Relaxed point defects in OsCa7Zn8C16O48 (R-3)

Each is one defect in a periodic cell, named by the atoms that it adds and removes. Nearby atoms may have rearranged, and its site needn't be the most stable one. Unless it was free, the lattice is the bulk crystal's, which may come from another functional.

One interstitial Zn atom (C16Ca7O48OsZn9, charge +2), loosely relaxed in r2SCAN:
81
Lattice="-4.795 -8.3052 0 -9.59 0 0 -4.795 -2.7684 -10.5583" pbc="T T T"
O -6.645 -2.556 -9.462
O -17.963 -9.816 -9.428
O -13.68 -4.49 -9.372
C -16.668 -9.824 -9.18
C -12.022 -9.741 -9.205
O -11.405 -8.592 -9.215
O -8.886 -6.681 -9.226
O -16.06 -8.711 -9.075
Zn -9.562 -8.436 -9.112
O -10.846 -5.59 -9.141
C -9.571 -5.565 -9.14
C -14.444 -5.524 -9.144
O -6.128 -5.428 -9.114
O -8.907 -4.475 -9.092
O -11.291 -2.647 -9.084
O -13.277 -9.71 -8.957
O -13.88 -6.682 -9.038
Zn -12.007 -4.195 -7.995
Zn -7.246 -4.236 -7.92
Zn -14.317 -8.289 -7.812
O -10.373 -10.005 -6.953
C -4.89 -2.816 -6.881
O -5.546 -3.912 -6.833
O -13.204 -2.795 -6.823
O -12.526 -5.722 -6.728
C -9.596 -2.775 -6.655
O -14.777 -9.855 -6.563
O -7.677 -8.117 -6.645
O -12.578 -7.952 -6.565
O -15.386 -6.962 -6.633
C -7.073 -6.958 -6.629
C -11.935 -6.854 -6.606
O -7.752 -5.876 -6.589
O -10.47 -3.724 -6.626
O -8.334 -3.058 -6.622
O -10.63 -6.851 -6.477
Zn -9.523 -8.39 -6.411
Ca -4.711 -5.427 -5.198
Ca -11.897 -1.619 -5.207
Ca -7.296 -1.517 -5.155
Ca -9.536 -5.245 -5.138
O -9.25 -9.176 -4.498
C -9.771 -8.118 -3.916
O -3.561 -3.796 -3.902
O -6.201 -3.16 -3.872
O -6.158 -8.238 -3.821
O -6.598 -5.357 -3.766
O -11.536 -5.349 -3.829
C -11.905 -4.126 -3.794
C -7.037 -4.148 -3.772
O -8.294 -3.898 -3.783
O -11.011 -3.188 -3.783
C -14.46 -8.267 -3.744
O -11.036 -8.147 -3.712
O -13.775 -7.183 -3.726
O -9.049 -7.085 -3.705
O -9.062 -1.105 -3.731
Zn -7.196 -6.962 -2.622
Zn -12.085 -6.922 -2.527
Zn -9.516 -2.679 -2.513
Zn -4.788 -2.879 -2.443
O -7.787 -8.621 -1.575
O -7.816 -2.43 -1.487
O -13.134 -5.599 -1.393
C -4.828 -5.605 -1.352
O -5.463 -4.478 -1.362
O -3.056 -2.532 -1.449
C -7.139 -1.354 -1.365
O -5.85 -1.401 -1.439
C -2.384 -1.425 -1.412
O -10.45 -6.494 -1.26
O -8.3 -5.886 -1.266
C -9.552 -5.583 -1.339
O -9.894 -4.334 -1.342
O -5.501 -6.704 -1.219
O -10.697 -1.497 -1.18
O -12.527 -8.526 -1.141
Ca -9.482 -8.262 -0.023
Ca -11.783 -4.214 -0.048
Ca -7.396 -4.109 -0.038
Os -9.576 -0.065 -0.032

One interstitial C atom (C17Ca7O48OsZn8, charge +4), loosely relaxed in r2SCAN:
81
Lattice="-4.795 -8.3052 0 -9.59 0 0 -4.795 -2.7684 -10.5583" pbc="T T T"
Ca -12.13 -7.002 -10.514
O -6.601 -2.736 -9.695
C -9.191 -9.835 -9.605
O -13.957 -4.351 -9.453
C -11.519 -9.798 -9.362
O -12.567 -9.185 -9.252
O -15.639 -8.683 -9.262
C -16.416 -9.654 -9.174
O -10.322 -9.095 -9.224
C -14.597 -5.5 -9.203
O -11.411 -2.56 -9.176
O -8.183 -9.182 -9.091
O -13.887 -6.537 -9.063
C -9.714 -5.513 -9.056
O -6.267 -5.472 -9.093
O -11.01 -5.431 -9.085
O -8.987 -4.449 -9.11
O -9.152 -6.675 -9.016
Zn -7.356 -4.286 -7.803
Zn -11.968 -4.165 -7.812
Zn -14.35 -8.069 -7.676
Zn -9.559 -8.002 -7.414
O -13.162 -2.794 -6.915
O -8.315 -2.759 -6.925
O -14.925 -9.777 -6.791
O -5.591 -3.765 -6.82
C -4.861 -2.707 -6.836
C -9.596 -2.644 -6.82
O -10.2 -9.84 -6.736
O -7.78 -7.997 -6.65
O -12.635 -7.93 -6.711
O -12.664 -5.686 -6.671
O -10.346 -3.679 -6.667
C -7.165 -6.867 -6.603
O -15.476 -6.846 -6.614
C -12.028 -6.801 -6.644
O -10.745 -6.791 -6.527
O -7.831 -5.767 -6.539
Ca -11.987 -1.499 -5.28
Ca -4.84 -5.385 -5.165
Ca -7.261 -1.454 -5.245
Ca -9.654 -5.327 -5.142
C -9.691 -8.298 -3.872
O -6.135 -8.235 -3.916
O -9.01 -7.211 -3.913
O -4.302 -1.136 -3.932
C -14.444 -8.314 -3.825
O -10.98 -8.266 -3.816
O -13.727 -7.241 -3.829
O -11.545 -5.332 -3.826
C -12.028 -4.145 -3.761
O -8.434 -3.992 -3.768
O -11.229 -3.134 -3.811
O -6.387 -3.139 -3.808
O -9.071 -1.164 -3.769
O -6.661 -5.35 -3.709
C -7.163 -4.168 -3.726
O -3.71 -3.964 -3.747
Zn -7.339 -7.002 -2.795
Zn -12.017 -6.943 -2.733
Zn -4.823 -2.641 -2.671
Zn -9.621 -2.83 -2.621
O -7.769 -8.602 -1.584
C -2.454 -1.454 -1.479
O -5.429 -7.046 -1.42
O -10.447 -6.664 -1.434
O -13.142 -5.814 -1.396
O -8.387 -5.822 -1.359
C -4.815 -5.801 -1.368
C -9.669 -5.632 -1.412
O -7.978 -2.514 -1.359
O -3.198 -2.5 -1.422
O -10.747 -1.612 -1.36
O -5.518 -4.778 -1.263
O -10.156 -4.44 -1.345
C -7.273 -1.468 -1.293
O -6.007 -1.447 -1.349
O -7.882 -0.284 -1.057
Os -9.658 -0.177 -0.163
Ca -9.445 -8.238 -0.05
Ca -2.512 -4.198 -0.006

One interstitial C atom (C17Ca7O48OsZn8, charge +3, atomic moments summing to 1 μB), loosely relaxed in r2SCAN:
81
Lattice="-4.795 -8.3052 0 -9.59 0 0 -4.795 -2.7684 -10.5583" pbc="T T T"
Ca -7.285 -6.983 -10.555
Ca -12.126 -6.985 -10.54
O -6.65 -2.692 -9.665
C -9.218 -9.853 -9.604
O -13.847 -4.419 -9.496
C -11.548 -9.757 -9.344
C -16.454 -9.666 -9.166
O -12.591 -9.126 -9.218
O -10.343 -9.071 -9.215
O -15.659 -8.705 -9.247
C -14.547 -5.501 -9.212
O -11.434 -2.574 -9.191
O -8.198 -9.194 -9.07
O -10.985 -5.453 -9.087
C -9.691 -5.518 -9.056
O -6.228 -5.448 -9.129
O -8.974 -4.448 -9.117
O -9.115 -6.672 -9.004
O -13.882 -6.577 -9.042
Zn -11.988 -4.176 -7.86
Zn -7.321 -4.275 -7.838
Zn -14.351 -8.08 -7.683
Zn -9.551 -8.015 -7.433
O -13.151 -2.809 -6.906
O -8.316 -2.77 -6.913
O -14.938 -9.798 -6.789
O -5.578 -3.774 -6.825
C -9.6 -2.664 -6.819
C -4.849 -2.716 -6.833
O -10.186 -9.85 -6.723
O -12.652 -7.928 -6.662
O -12.648 -5.685 -6.668
O -10.345 -3.704 -6.685
O -7.791 -7.992 -6.616
O -15.48 -6.854 -6.603
C -7.169 -6.862 -6.594
C -12.027 -6.809 -6.63
O -7.828 -5.758 -6.556
O -10.741 -6.812 -6.534
Ca -4.83 -5.391 -5.158
Ca -12.009 -1.511 -5.244
Ca -7.245 -1.457 -5.23
Ca -9.66 -5.356 -5.119
O -6.145 -8.247 -3.9
O -8.995 -7.232 -3.883
O -6.365 -3.172 -3.857
O -4.323 -1.159 -3.895
C -14.452 -8.322 -3.835
O -10.984 -8.251 -3.812
C -9.695 -8.311 -3.845
O -13.741 -7.247 -3.829
O -11.561 -5.363 -3.805
O -6.681 -5.375 -3.755
C -12.012 -4.162 -3.777
C -7.161 -4.185 -3.766
O -8.43 -3.989 -3.795
O -3.687 -3.938 -3.795
O -11.184 -3.174 -3.845
O -9.081 -1.174 -3.818
Zn -12.065 -6.975 -2.666
Zn -7.307 -7.008 -2.744
Zn -9.596 -2.815 -2.617
Zn -4.847 -2.701 -2.61
O -7.776 -8.625 -1.561
C -2.443 -1.47 -1.477
O -5.554 -6.883 -1.37
O -10.461 -6.644 -1.406
O -13.179 -5.782 -1.365
C -4.861 -5.725 -1.381
C -9.672 -5.622 -1.401
O -5.492 -4.627 -1.352
O -7.941 -2.513 -1.404
O -3.168 -2.529 -1.423
O -10.732 -1.602 -1.381
O -8.393 -5.823 -1.349
O -10.145 -4.425 -1.343
C -7.269 -1.437 -1.319
O -5.992 -1.424 -1.338
O -12.681 -8.574 -1.167
Os -9.696 -0.162 -0.165
Ca -9.439 -8.218 -0.041

O in place of one Ca atom (C16Ca6O49OsZn8, charge -2), loosely relaxed in r2SCAN:
80
Lattice="-4.795 -8.3052 0 -9.59 0 0 -4.795 -2.7684 -10.5583" pbc="T T T"
Ca -16.755 -6.928 -10.548
Ca -9.622 -2.811 -10.541
O -13.839 -6.648 -9.385
O -13.652 -4.423 -9.439
O -6.587 -2.507 -9.408
O -8.511 -9.595 -9.328
C -14.392 -5.486 -9.321
O -10.805 -5.322 -9.272
C -11.959 -9.672 -9.235
O -11.28 -8.577 -9.194
C -9.539 -5.513 -9.151
O -6.078 -5.402 -9.223
C -16.818 -9.679 -9.122
O -13.249 -9.621 -9.141
O -9.047 -6.707 -9.14
O -8.75 -4.492 -9.13
O -11.428 -2.514 -9.106
O -16.139 -8.591 -8.978
Zn -9.726 -8.319 -7.929
Zn -14.203 -8.203 -7.929
Zn -7.076 -4.208 -7.919
Zn -12.06 -4.106 -7.935
O -12.609 -5.764 -7.016
C -11.952 -6.833 -6.859
O -5.416 -3.849 -6.94
O -10.234 -9.928 -6.773
O -12.514 -7.994 -6.763
O -10.658 -6.818 -6.805
O -8.236 -2.954 -6.753
C -4.799 -2.757 -6.845
O -13.088 -2.735 -6.795
O -14.799 -9.909 -6.674
O -14.839 -6.761 -6.727
O -7.772 -5.82 -6.702
O -10.302 -3.815 -6.748
C -9.521 -2.791 -6.749
C -7.551 -7.041 -6.504
O -8.439 -7.956 -6.381
O -6.371 -7.56 -6.3
Ca -11.921 -1.388 -5.257
Ca -7.23 -1.392 -5.277
Ca -9.617 -5.489 -5.234
O -8.43 -4.004 -3.924
O -11.174 -3.116 -3.909
O -6.411 -3.083 -3.883
O -4.234 -1.103 -3.854
C -9.602 -8.257 -3.796
O -10.893 -8.18 -3.846
O -11.431 -5.329 -3.841
C -11.977 -4.152 -3.824
C -7.135 -4.158 -3.81
O -3.632 -4.002 -3.781
O -9.036 -1.16 -3.813
C -14.408 -8.297 -3.668
O -8.901 -7.181 -3.733
O -6.619 -5.3 -3.667
O -6.113 -8.285 -3.644
O -13.729 -7.243 -3.588
Zn -12.023 -6.897 -2.65
Zn -9.579 -2.752 -2.66
Zn -4.772 -2.783 -2.702
Zn -7.14 -6.9 -2.593
O -10.164 -4.353 -1.48
O -7.929 -2.451 -1.469
O -5.935 -1.466 -1.464
O -7.751 -8.472 -1.362
O -13.037 -5.651 -1.371
O -8.332 -5.624 -1.366
C -9.611 -5.518 -1.413
O -5.262 -4.373 -1.395
O -3.06 -2.392 -1.398
C -7.224 -1.381 -1.384
O -10.361 -6.566 -1.326
C -4.722 -5.545 -1.336
C -2.362 -1.307 -1.332
O -12.557 -8.528 -1.166
O -10.664 -1.4 -1.194
O -5.485 -6.577 -1.143
Ca -7.122 -4.101 -0.075
Os -4.783 -8.268 -0.002

O in place of one Ca atom (C16Ca6O49OsZn8, charge -4), loosely relaxed in r2SCAN:
80
Lattice="-4.795 -8.3052 0 -9.59 0 0 -4.795 -2.7684 -10.5583" pbc="T T T"
Ca -9.689 -3.059 -10.525
Os -4.859 -2.831 -10.549
O -10.606 -5.283 -9.575
O -13.658 -4.567 -9.512
O -8.55 -9.618 -9.436
C -16.839 -9.675 -9.28
C -9.399 -5.607 -9.326
O -8.483 -4.694 -9.312
O -6.606 -2.579 -9.341
O -11.449 -2.471 -9.301
O -13.297 -9.727 -9.156
C -12.005 -9.735 -9.233
O -11.343 -8.639 -9.217
O -9.027 -6.841 -9.232
C -14.333 -5.591 -9.155
O -16.194 -8.551 -9.112
O -13.727 -6.744 -9.049
O -6.006 -5.565 -8.941
Zn -9.567 -8.323 -7.973
Zn -14.461 -8.332 -7.916
Zn -7.136 -4.25 -7.839
O -9.949 -3.75 -7.464
O -10.771 -6.96 -7.004
Zn -11.755 -4.188 -7.04
O -13.073 -2.678 -6.999
O -10.223 -9.933 -6.91
C -9.375 -2.754 -6.944
C -4.752 -2.728 -6.92
C -12.015 -6.973 -6.807
O -5.37 -3.854 -6.808
O -14.794 -9.953 -6.672
O -12.704 -8.055 -6.656
O -7.966 -8.061 -6.664
O -12.674 -5.846 -6.733
O -7.679 -5.836 -6.686
O -8.099 -2.835 -6.723
C -7.21 -7.01 -6.634
O -15.508 -7.202 -6.492
O -11.302 -3.661 -5.255
Ca -4.809 -5.501 -5.203
Ca -7.046 -1.392 -5.23
Ca -11.879 -1.488 -5.142
O -4.445 -1.19 -4.12
C -11.79 -3.995 -4.008
O -3.647 -3.95 -4.041
O -6.428 -3.256 -4.014
C -9.631 -8.262 -3.89
O -10.919 -8.067 -3.866
O -8.81 -7.323 -3.766
O -13.641 -7.211 -3.755
O -6.611 -5.449 -3.782
C -7.2 -4.291 -3.834
O -8.449 -4.19 -3.758
O -8.916 -1.144 -3.834
C -14.308 -8.313 -3.736
O -6.004 -8.28 -3.676
O -11.318 -5.175 -3.61
O -11.398 -2.898 -3.2
Zn -4.699 -2.864 -2.792
Zn -11.885 -6.721 -2.666
Zn -9.581 -2.948 -2.72
Zn -7.186 -6.966 -2.594
O -6.047 -1.467 -1.669
O -5.375 -4.462 -1.453
O -8.011 -2.494 -1.535
C -7.32 -1.403 -1.493
O -7.805 -8.465 -1.406
O -10.26 -6.662 -1.281
O -8.21 -5.75 -1.311
O -13.069 -5.626 -1.334
C -9.493 -5.631 -1.266
C -4.759 -5.593 -1.321
O -3.393 -2.322 -1.271
O -12.667 -8.573 -1.226
O -5.47 -6.67 -1.167
C -2.539 -1.34 -1.231
O -9.969 -4.443 -1.134
O -1.311 -1.564 -0.921
Ca -2.329 -4.001 -0.054
Ca -7.202 -4.075 -0.024

O in place of one Zn atom (C16Ca7O49OsZn7, charge -2, atomic moments summing to 1.8 μB), loosely relaxed in r2SCAN:
80
Lattice="-4.795 -8.3052 0 -9.59 0 0 -4.795 -2.7684 -10.5583" pbc="T T T"
Os -14.325 -2.809 -10.41
O -13.18 -9.565 -9.269
O -6.543 -2.538 -9.278
C -16.695 -9.683 -9.197
C -11.895 -9.666 -9.183
O -8.414 -9.65 -9.221
O -16.052 -8.576 -9.173
O -10.781 -5.462 -9.223
O -11.298 -2.512 -9.204
O -8.984 -6.809 -9.125
C -9.508 -5.631 -9.133
O -8.708 -4.615 -9.139
O -13.592 -4.38 -9.121
O -11.193 -8.611 -9.043
C -14.297 -5.477 -8.992
O -5.978 -5.437 -8.952
O -13.67 -6.59 -8.922
Zn -9.514 -8.355 -7.863
Zn -14.374 -8.293 -7.946
Zn -11.905 -4.105 -7.927
Zn -7.135 -4.232 -7.817
O -10.119 -3.849 -7.039
O -8.189 -2.765 -6.952
C -9.481 -2.748 -6.955
O -14.89 -9.929 -6.836
O -15.487 -7.02 -6.762
O -13.075 -2.818 -6.765
O -10.183 -9.954 -6.745
O -7.859 -8.069 -6.696
O -10.671 -7.047 -6.703
C -7.184 -6.975 -6.711
C -4.764 -2.776 -6.718
O -12.735 -7.917 -6.59
C -11.945 -6.901 -6.649
O -7.772 -5.828 -6.63
O -12.43 -5.697 -6.571
O -5.458 -3.871 -6.614
Ca -9.758 -5.384 -5.264
Ca -14.407 -5.653 -5.181
Ca -7.276 -1.486 -5.211
Ca -11.815 -1.443 -5.132
O -11.277 -3.625 -4.754
O -8.327 -3.877 -4.332
O -6.05 -7.819 -4.157
O -14 -9.318 -4.108
O -8.986 -7.224 -4.056
O -4.371 -1.147 -4.069
C -9.71 -8.299 -3.995
C -11.985 -4.361 -4.008
O -10.995 -8.186 -3.91
C -14.4 -8.147 -3.901
C -7.148 -4.084 -3.947
O -6.638 -5.264 -3.799
O -3.659 -4.129 -3.805
O -6.364 -3.058 -3.785
O -13.628 -7.164 -3.552
O -11.423 -5.435 -3.561
Zn -7.34 -6.928 -2.874
O -2.017 -1.834 -2.888
Zn -4.846 -2.93 -2.573
Zn -11.96 -7.012 -2.415
C -2.738 -1.401 -1.988
O -7.737 -8.459 -1.7
O -8.234 -5.744 -1.532
O -5.994 -1.375 -1.516
O -10.217 -6.77 -1.384
C -9.519 -5.68 -1.309
O -5.357 -4.535 -1.299
O -3.487 -2.249 -1.268
C -7.254 -1.421 -1.257
O -13.014 -5.643 -1.173
C -4.699 -5.637 -1.151
O -7.898 -2.48 -1.181
O -12.639 -8.538 -1.064
O -5.401 -6.72 -0.953
O -10 -4.572 -0.957
O -10.391 -1.352 -0.678
Ca -2.316 -3.858 -0.056
Ca -4.601 -0.215 -0.081
Ca -7.294 -4.275 -0.022

O in place of one Zn atom (C16Ca7O49OsZn7, charge -4), loosely relaxed in r2SCAN:
80
Lattice="-4.795 -8.3052 0 -9.59 0 0 -4.795 -2.7684 -10.5583" pbc="T T T"
Os -9.612 -11.037 -10.467
O -8.481 -9.628 -9.279
O -13.242 -9.526 -9.261
O -10.798 -5.471 -9.312
O -13.675 -4.392 -9.278
O -11.369 -2.495 -9.254
O -6.615 -2.507 -9.297
C -16.772 -9.663 -9.202
C -11.954 -9.641 -9.174
O -8.954 -6.75 -9.192
C -9.513 -5.597 -9.2
O -8.78 -4.535 -9.159
O -16.127 -8.567 -9.093
O -11.25 -8.58 -9.018
C -14.354 -5.475 -9.024
O -6.044 -5.474 -9.022
O -13.693 -6.55 -8.801
Zn -11.942 -4.14 -8.109
Zn -9.48 -8.347 -7.936
Zn -14.438 -8.218 -7.884
Zn -7.184 -4.262 -7.854
O -10.188 -3.808 -7.102
O -8.235 -2.767 -6.954
C -9.53 -2.726 -6.969
O -13.086 -2.889 -6.896
O -14.921 -9.899 -6.818
O -10.611 -7.079 -6.754
O -12.341 -5.697 -6.767
C -4.777 -2.816 -6.8
O -10.149 -9.971 -6.742
O -7.847 -8.077 -6.655
C -11.884 -6.908 -6.728
O -7.809 -5.841 -6.675
O -5.478 -3.897 -6.695
O -12.69 -7.901 -6.578
C -7.181 -6.967 -6.63
O -15.482 -6.995 -6.541
Ca -9.866 -5.327 -5.278
Ca -7.259 -1.513 -5.227
Ca -13.949 -5.435 -5.057
Ca -11.988 -1.694 -5.148
O -10.982 -3.537 -4.614
O -8.166 -4.048 -4.42
O -9.109 -1.114 -4.052
C -9.692 -8.215 -3.95
O -9.013 -7.122 -4.038
O -11.831 -5.544 -3.986
C -6.978 -4.172 -4.041
O -10.982 -8.18 -3.941
O -6.394 -5.325 -3.878
O -3.539 -3.625 -3.892
O -6.265 -3.096 -3.877
O -4.287 -1.035 -3.909
C -14.503 -8.344 -3.8
O -6.222 -8.324 -3.818
O -13.884 -7.237 -3.567
C -11.768 -4.122 -3.648
Zn -7.27 -6.895 -2.935
Zn -12.042 -6.877 -2.555
Zn -4.719 -2.758 -2.593
O -11.351 -3.933 -2.426
O -8.243 -5.592 -1.803
O -6 -1.354 -1.551
O -10.228 -6.626 -1.453
O -7.7 -8.214 -1.443
C -9.424 -5.624 -1.272
O -5.331 -4.375 -1.295
C -7.288 -1.361 -1.344
O -12.654 -8.483 -1.202
O -13.097 -5.666 -1.222
C -4.778 -5.546 -1.171
O -7.935 -2.425 -1.244
O -3.353 -2.053 -1.178
C -2.46 -1.1 -1.212
O -5.545 -6.561 -0.956
O -1.257 -1.357 -0.896
O -9.682 -4.691 -0.457
Ca -11.821 -3.939 -0.299
Ca -7.351 -4.252 -0.063
Ca -4.76 -0.106 -0.094

O in place of one Zn atom (C16Ca7O49OsZn7, charge -3, atomic moments summing to 1 μB), loosely relaxed in r2SCAN:
80
Lattice="-4.795 -8.3052 0 -9.59 0 0 -4.795 -2.7684 -10.5583" pbc="T T T"
Os -4.879 -2.839 -10.476
C -16.774 -9.751 -9.251
O -8.498 -9.714 -9.305
O -13.212 -9.595 -9.26
O -11.365 -2.574 -9.278
C -11.93 -9.679 -9.159
O -16.139 -8.641 -9.184
O -10.824 -5.5 -9.192
O -13.681 -4.436 -9.212
O -6.568 -2.549 -9.216
O -9.005 -6.807 -9.072
C -9.547 -5.637 -9.085
O -8.775 -4.607 -9.071
O -11.232 -8.619 -9.036
O -13.716 -6.649 -8.985
C -14.356 -5.536 -9.028
O -6.032 -5.513 -8.903
Zn -14.416 -8.327 -7.992
Zn -11.955 -4.122 -7.997
Zn -9.522 -8.378 -7.878
Zn -7.153 -4.222 -7.832
O -10.175 -3.862 -7.03
C -9.531 -2.763 -6.956
O -14.939 -9.943 -6.873
O -8.236 -2.786 -6.921
O -15.477 -7.056 -6.769
O -13.077 -2.84 -6.783
O -10.169 -9.949 -6.739
O -7.866 -8.077 -6.689
O -10.667 -7.025 -6.681
C -7.173 -6.996 -6.701
C -11.948 -6.911 -6.658
C -4.761 -2.779 -6.723
O -12.711 -7.946 -6.611
O -7.737 -5.836 -6.594
O -12.469 -5.716 -6.616
O -5.48 -3.858 -6.605
Ca -14.408 -5.638 -5.19
Ca -9.673 -5.361 -5.237
Ca -7.234 -1.524 -5.193
Ca -11.766 -1.434 -5.025
O -11.192 -3.608 -4.712
O -8.207 -3.822 -4.32
O -13.99 -9.294 -4.208
O -6.004 -7.752 -4.206
O -4.321 -1.138 -4.061
C -9.665 -8.288 -3.986
C -14.362 -8.117 -3.979
O -8.938 -7.218 -4.043
C -11.926 -4.367 -4.013
O -10.95 -8.192 -3.908
C -7.039 -4.047 -3.891
O -3.6 -4.123 -3.832
O -6.573 -5.242 -3.731
O -6.242 -3.037 -3.719
O -13.557 -7.16 -3.637
O -11.387 -5.463 -3.595
Zn -7.266 -6.928 -2.797
O -1.911 -1.725 -2.838
Zn -4.604 -2.752 -2.592
Zn -11.962 -7.021 -2.404
C -2.292 -1.311 -1.677
O -7.586 -8.332 -1.56
O -8.283 -5.671 -1.566
O -6.088 -1.336 -1.467
O -10.211 -6.794 -1.402
C -9.563 -5.669 -1.329
O -5.28 -4.444 -1.277
C -7.35 -1.427 -1.27
O -12.811 -8.57 -1.157
O -13.01 -5.661 -1.214
C -4.7 -5.595 -1.181
O -7.97 -2.504 -1.192
O -3.399 -2.171 -1.174
O -5.453 -6.645 -1.03
O -10.103 -4.591 -0.981
O -1.227 -1.487 -0.693
Ca -4.537 -0.263 -0.159
Ca -7.253 -4.278 -0.058
Ca -2.382 -3.85 -0.06

O in place of one Os atom (C16Ca7O49Zn8, charge -2), loosely relaxed in r2SCAN:
80
Lattice="-4.795 -8.3052 0 -9.59 0 0 -4.795 -2.7684 -10.5583" pbc="T T T"
Ca -12.016 -7.011 -10.556
Ca -16.729 -6.927 -10.52
O -13.231 -9.52 -9.191
O -15.994 -8.707 -9.23
O -13.904 -6.706 -9.234
O -8.89 -4.472 -9.15
O -11.411 -2.619 -9.16
C -16.771 -9.755 -9.103
C -9.567 -5.567 -9.065
C -14.425 -5.512 -9.1
O -10.852 -5.539 -9.098
O -6.13 -5.415 -9.134
C -11.938 -9.661 -9.017
O -8.425 -9.632 -8.964
O -11.236 -8.574 -8.991
O -8.937 -6.687 -8.978
O -13.705 -4.491 -8.981
O -6.62 -2.494 -8.915
Zn -14.373 -8.307 -7.967
Zn -12.018 -4.194 -8.012
Zn -7.189 -4.141 -7.959
Zn -9.541 -8.353 -7.917
O -14.987 -9.923 -6.779
O -15.446 -6.976 -6.779
C -9.648 -2.785 -6.754
O -12.704 -8.054 -6.684
O -7.861 -7.952 -6.652
C -11.963 -6.996 -6.671
C -7.141 -6.891 -6.697
O -12.508 -5.829 -6.668
O -10.388 -3.841 -6.735
O -8.372 -2.908 -6.684
O -9.994 -9.891 -6.571
O -10.68 -7.102 -6.605
O -7.692 -5.725 -6.607
O -13.128 -3.071 -6.614
C -4.797 -2.808 -6.622
O -5.656 -3.767 -6.547
Ca -14.366 -5.523 -5.264
Ca -9.616 -5.491 -5.254
Ca -12.031 -1.478 -5.337
Ca -7.149 -1.497 -5.279
O -6.067 -8.214 -4.14
C -14.386 -8.349 -4.001
O -13.637 -7.3 -3.967
O -11.195 -3.202 -3.978
O -9.057 -1.218 -3.988
C -9.6 -8.31 -3.879
O -10.875 -8.225 -3.913
O -8.869 -7.247 -3.888
C -11.992 -4.203 -3.85
O -8.411 -4.045 -3.852
O -4.233 -1.166 -3.889
O -11.506 -5.401 -3.85
O -6.589 -5.346 -3.757
C -7.131 -4.179 -3.763
O -3.68 -4.033 -3.81
O -6.386 -3.123 -3.751
Zn -7.195 -7.124 -2.685
Zn -12.1 -7.003 -2.621
Zn -9.532 -2.723 -2.589
Zn -4.727 -2.639 -2.558
O -10.689 -1.405 -1.681
O -12.597 -8.591 -1.566
C -2.352 -1.434 -1.553
O -7.877 -8.669 -1.502
O -5.63 -7.3 -1.49
O -10.401 -6.604 -1.467
O -8.362 -5.71 -1.467
C -9.637 -5.566 -1.498
O -10.16 -4.385 -1.487
O -2.978 -2.566 -1.482
C -7.193 -1.382 -1.462
O -13.122 -5.624 -1.39
O -7.852 -2.506 -1.411
O -5.893 -1.42 -1.381
C -4.696 -5.187 -1.201
O -5.766 -5.922 -1.095
O -5.014 -3.963 -1.004
Ca -9.559 -8.243 -0.013

O in place of one Os atom (C16Ca7O49Zn8, charge -4), loosely relaxed in r2SCAN:
80
Lattice="-4.795 -8.3052 0 -9.59 0 0 -4.795 -2.7684 -10.5583" pbc="T T T"
Ca -12.038 -7.001 -10.547
Ca -7.172 -6.902 -10.465
O -15.995 -8.655 -9.153
O -13.906 -6.732 -9.192
O -10.837 -5.51 -9.164
O -13.678 -4.508 -9.17
O -11.431 -2.559 -9.237
C -16.784 -9.697 -9.131
O -8.444 -9.559 -9.057
O -13.258 -9.521 -9.147
C -9.559 -5.577 -9.058
C -14.411 -5.528 -9.126
O -6.114 -5.436 -9.073
O -8.846 -4.504 -9.146
C -11.965 -9.691 -9.011
O -11.238 -8.617 -8.996
O -8.96 -6.704 -8.918
O -6.671 -2.541 -8.935
Zn -12.025 -4.164 -8.064
Zn -14.412 -8.258 -7.86
Zn -7.203 -4.208 -7.851
Zn -9.524 -8.366 -7.819
O -12.535 -5.859 -6.919
O -10.328 -3.831 -6.919
O -13.16 -2.934 -6.898
C -11.963 -6.993 -6.751
C -9.62 -2.77 -6.787
O -14.98 -9.918 -6.74
O -12.69 -8.063 -6.664
C -4.83 -2.809 -6.74
O -10.133 -9.933 -6.61
O -7.833 -8.03 -6.556
O -10.684 -7.069 -6.625
O -15.468 -6.939 -6.62
C -7.172 -6.924 -6.572
O -5.582 -3.848 -6.612
O -8.342 -2.887 -6.649
O -7.792 -5.785 -6.527
Ca -14.041 -5.42 -5.174
Ca -9.858 -5.32 -5.153
Ca -12.034 -1.816 -5.21
Ca -7.177 -1.462 -5.202
C -11.988 -4.199 -4.374
O -6.159 -8.397 -4.073
C -14.465 -8.451 -3.984
O -13.76 -7.385 -3.979
O -10.898 -3.384 -3.973
O -9.084 -1.297 -3.965
O -10.895 -8.176 -3.917
C -9.614 -8.212 -3.886
O -8.932 -7.117 -3.863
O -11.801 -5.539 -3.942
O -3.639 -3.683 -3.909
O -4.218 -1.043 -3.901
O -6.423 -5.359 -3.765
C -7.035 -4.222 -3.79
O -8.311 -4.149 -3.837
O -6.343 -3.127 -3.794
Zn -7.172 -7.101 -2.798
Zn -12.132 -6.926 -2.627
Zn -9.618 -2.811 -2.581
Zn -4.637 -2.646 -2.583
O -12.597 -8.595 -1.625
O -10.646 -1.383 -1.558
O -7.833 -8.599 -1.514
O -5.642 -7.245 -1.518
O -7.843 -2.512 -1.458
C -7.191 -1.385 -1.512
C -2.311 -1.368 -1.459
O -10.408 -6.622 -1.375
O -8.354 -5.751 -1.413
C -9.628 -5.595 -1.381
O -5.888 -1.428 -1.424
O -13.133 -5.632 -1.278
O -10.128 -4.408 -1.31
O -2.981 -2.467 -1.319
O -5.788 -5.871 -1.129
C -4.694 -5.162 -1.129
O -4.981 -3.934 -0.93
Ca -9.519 -8.287 -0.001
